Relaxed structures: MgHf2C

In MgHf2C, one Mg atom in 8 was replaced by Ag or Cd. All runs used one cell of 32 atoms, in which the atoms and the lattice relaxed.

MgHf2C (P63/mmc), relaxed in PBEsol (our DFT code):
{"group": "P6_3/mmc", "cell": {"a": 3.257, "c": 15.551}, "sites": [["C", "2a", 0, 0, 0], ["Hf", "4f", "1/3", "2/3", 0.0788], ["Mg", "2d", "1/3", "2/3", 0.75]]}

MgHf2C (P63/mmc), relaxed in SOGGA (VASP):
{"group": "P6_3/mmc", "cell": {"a": 3.248, "c": 15.552}, "sites": [["C", "2a", 0, 0, 0], ["Hf", "4f", "1/3", "2/3", 0.0785], ["Mg", "2d", "1/3", "2/3", 0.75]]}

MgHf2C (P63/mmc), relaxed in HSEsol (our DFT code):
{"group": "P6_3/mmc", "cell": {"a": 3.261, "c": 15.61}, "sites": [["C", "2a", 0, 0, 0], ["Hf", "4f", "1/3", "2/3", 0.5784], ["Mg", "2c", "1/3", "2/3", 0.25]]}

MgHf2C (P63/mmc), relaxed in HSE06 (our DFT code):
{"group": "P6_3/mmc", "cell": {"a": 3.283, "c": 15.697}, "sites": [["C", "2a", 0, 0, 0], ["Hf", "4f", "1/3", "2/3", 0.0784], ["Mg", "2d", "1/3", "2/3", 0.75]]}

Ag substituting for Mg in MgHf2C (P63/mmc), 1 in 8, relaxed in r2SCAN (our DFT code):
{"group": "P-6m2", "cell": {"a": 6.542, "c": 15.562}, "sites": [["Ag", "1a", 0, 0, 0], ["C", "2h", "1/3", "2/3", 0.248], ["C", "6n", 0.3326, 0.1663, 0.2484], ["Hf", "2g", 0, 0, 0.3279], ["Hf", "2i", "2/3", "1/3", 0.1701], ["Hf", "6n", 0.0009, 0.5004, 0.3278], ["Hf", "6n", 0.166, 0.3321, 0.1681], ["Mg", "1f", "2/3", "1/3", 0.5], ["Mg", "3j", 0.5023, 0.0046, 0], ["Mg", "3k", 0.1666, 0.3332, 0.5]]}

Ag substituting for Mg in MgHf2C (P63/mmc), 1 in 8, relaxed in PBEsol (our DFT code):
{"group": "P-6m2", "cell": {"a": 6.496, "c": 15.447}, "sites": [["Ag", "1a", 0, 0, 0], ["C", "2h", "1/3", "2/3", 0.2477], ["C", "6n", 0.3326, 0.1663, 0.2483], ["Hf", "2g", 0, 0, 0.3279], ["Hf", "2i", "2/3", "1/3", 0.17], ["Hf", "6n", 0.001, 0.5005, 0.3276], ["Hf", "6n", 0.1659, 0.3319, 0.1679], ["Mg", "1f", "2/3", "1/3", 0.5], ["Mg", "3j", 0.5024, 0.0048, 0], ["Mg", "3k", 0.1666, 0.3331, 0.5]]}

Ag substituting for Mg in MgHf2C (P63/mmc), 1 in 8, relaxed in SOGGA (VASP):
{"group": "P-6m2", "cell": {"a": 6.479, "c": 15.443}, "sites": [["Ag", "1a", 0, 0, 0], ["C", "2h", "1/3", "2/3", 0.2475], ["C", "6n", 0.3326, 0.1663, 0.2482], ["Hf", "2g", 0, 0, 0.3276], ["Hf", "2i", "2/3", "1/3", 0.1701], ["Hf", "6n", 0.0011, 0.5005, 0.3273], ["Hf", "6n", 0.1658, 0.3317, 0.168], ["Mg", "1f", "2/3", "1/3", 0.5], ["Mg", "3j", 0.5022, 0.0043, 0], ["Mg", "3k", 0.1666, 0.3331, 0.5]]}

Ag substituting for Mg in MgHf2C (P63/mmc), 1 in 8, relaxed in HSE06 (our DFT code):
{"group": "P-6m2", "cell": {"a": 6.552, "c": 15.618}, "sites": [["Ag", "1a", 0, 0, 0], ["C", "2h", "1/3", "2/3", 0.2484], ["C", "6n", 0.3326, 0.1663, 0.2487], ["Hf", "2g", 0, 0, 0.3277], ["Hf", "2i", "2/3", "1/3", 0.1706], ["Hf", "6n", 0.0007, 0.5003, 0.3276], ["Hf", "6n", 0.1662, 0.3324, 0.169], ["Mg", "1f", "2/3", "1/3", 0.5], ["Mg", "3j", 0.5023, 0.0046, 0], ["Mg", "3k", 0.1665, 0.3331, 0.5]]}

Cd substituting for Mg in MgHf2C (P63/mmc), 1 in 8, relaxed in r2SCAN (our DFT code):
{"group": "P-6m2", "cell": {"a": 6.554, "c": 15.586}, "sites": [["C", "2h", "1/3", "2/3", 0.2489], ["C", "6n", 0.3329, 0.1664, 0.2487], ["Cd", "1a", 0, 0, 0], ["Hf", "2g", 0, 0, 0.3279], ["Hf", "2i", "2/3", "1/3", 0.1705], ["Hf", "6n", 0.0004, 0.5002, 0.3281], ["Hf", "6n", 0.1668, 0.3336, 0.1693], ["Mg", "1f", "2/3", "1/3", 0.5], ["Mg", "3j", 0.5008, 0.0015, 0], ["Mg", "3k", 0.1665, 0.3329, 0.5]]}

Cd substituting for Mg in MgHf2C (P63/mmc), 1 in 8, relaxed in PBEsol (our DFT code):
{"group": "P-6m2", "cell": {"a": 6.509, "c": 15.476}, "sites": [["C", "2h", "1/3", "2/3", 0.2487], ["C", "6n", 0.3329, 0.1665, 0.2487], ["Cd", "1a", 0, 0, 0], ["Hf", "2g", 0, 0, 0.3279], ["Hf", "2i", "2/3", "1/3", 0.1704], ["Hf", "6n", 0.0006, 0.5003, 0.328], ["Hf", "6n", 0.1666, 0.3331, 0.1692], ["Mg", "1f", "2/3", "1/3", 0.5], ["Mg", "3j", 0.5007, 0.0014, 0], ["Mg", "3k", 0.1665, 0.333, 0.5]]}

Cd substituting for Mg in MgHf2C (P63/mmc), 1 in 8, relaxed in SOGGA (VASP):
{"group": "P-6m2", "cell": {"a": 6.492, "c": 15.474}, "sites": [["C", "2h", "1/3", "2/3", 0.2486], ["C", "6n", 0.3329, 0.1665, 0.2486], ["Cd", "1a", 0, 0, 0], ["Hf", "2g", 0, 0, 0.3277], ["Hf", "2i", "2/3", "1/3", 0.1706], ["Hf", "6n", 0.0006, 0.5003, 0.3277], ["Hf", "6n", 0.1665, 0.3329, 0.1693], ["Mg", "1f", "2/3", "1/3", 0.5], ["Mg", "3j", 0.5006, 0.0012, 0], ["Mg", "3k", 0.1665, 0.333, 0.5]]}

Cd substituting for Mg in MgHf2C (P63/mmc), 1 in 8, relaxed in HSEsol (our DFT code):
{"group": "P-6m2", "cell": {"a": 6.518, "c": 15.535}, "sites": [["C", "2h", "1/3", "2/3", 0.2489], ["C", "6n", 0.3329, 0.1665, 0.2487], ["Cd", "1a", 0, 0, 0], ["Hf", "2g", 0, 0, 0.3275], ["Hf", "2i", "2/3", "1/3", 0.1708], ["Hf", "6n", 0.0005, 0.5002, 0.3277], ["Hf", "6n", 0.1668, 0.3335, 0.1696], ["Mg", "1f", "2/3", "1/3", 0.5], ["Mg", "3j", 0.5006, 0.0012, 0], ["Mg", "3k", 0.1664, 0.3328, 0.5]]}

Cd substituting for Mg in MgHf2C (P63/mmc), 1 in 8, relaxed in HSE06 (our DFT code):
{"group": "P-6m2", "cell": {"a": 6.563, "c": 15.632}, "sites": [["C", "2h", "1/3", "2/3", 0.2491], ["C", "6n", 0.3329, 0.1665, 0.2488], ["Cd", "1a", 0, 0, 0], ["Hf", "2g", 0, 0, 0.3276], ["Hf", "2i", "2/3", "1/3", 0.1709], ["Hf", "6n", 0.0003, 0.5002, 0.3279], ["Hf", "6n", 0.1669, 0.3338, 0.1699], ["Mg", "1f", "2/3", "1/3", 0.5], ["Mg", "3j", 0.5005, 0.0011, 0], ["Mg", "3k", 0.1664, 0.3328, 0.5]]}
